Relaxed crystal structures

Nb5V2 (I4/mmm), relaxed in r2SCAN:
{"group": "I4/mmm", "cell": {"a": 3.244, "c": 22.607}, "sites": [["Nb", "2a", 0, 0, 0], ["Nb", "4e", 0, 0, 0.1486], ["Nb", "4e", 0, 0, 0.4259], ["V", "4e", 0, 0, 0.283]]}

NbV2C2 (R-3m), relaxed in r2SCAN:
{"group": "R-3m", "cell": {"a": 3.022, "c": 21.097}, "sites": [["Nb", "3a", 0, 0, 0], ["V", "6c", 0, 0, 0.2196], ["C", "6c", 0, 0, 0.3995]]}

Nb6C5 (Pmmm), relaxed in r2SCAN:
{"group": "Pmmm", "cell": {"a": 9.449, "b": 3.132, "c": 4.491}, "sites": [["Nb", "1c", 0, 0, 0.5], ["Nb", "2j", 0.3267, 0, 0.5], ["Nb", "2k", 0.1717, 0.5, 0], ["Nb", "1f", 0.5, 0.5, 0], ["C", "2i", 0.3304, 0, 0], ["C", "2l", 0.1636, 0.5, 0.5], ["C", "1h", 0.5, 0.5, 0.5]]}

Nb3V (Cmcm), relaxed in r2SCAN:
{"group": "Cmcm", "cell": {"a": 9.203, "b": 9.149, "c": 3.261}, "sites": [["Nb", "4c", 0, 0.1281, 0.25], ["Nb", "8g", 0.2461, 0.3755, 0.25], ["V", "4c", 0, 0.6221, 0.25]]}

Nb3V5 (Cmmm), relaxed in r2SCAN:
{"group": "Cmmm", "cell": {"a": 3.163, "b": 4.452, "c": 17.22}, "sites": [["Nb", "2a", 0, 0, 0], ["Nb", "4l", 0, 0.5, 0.1455], ["V", "2d", 0, 0, 0.5], ["V", "4k", 0, 0, 0.2759], ["V", "4l", 0, 0.5, 0.3875]]}
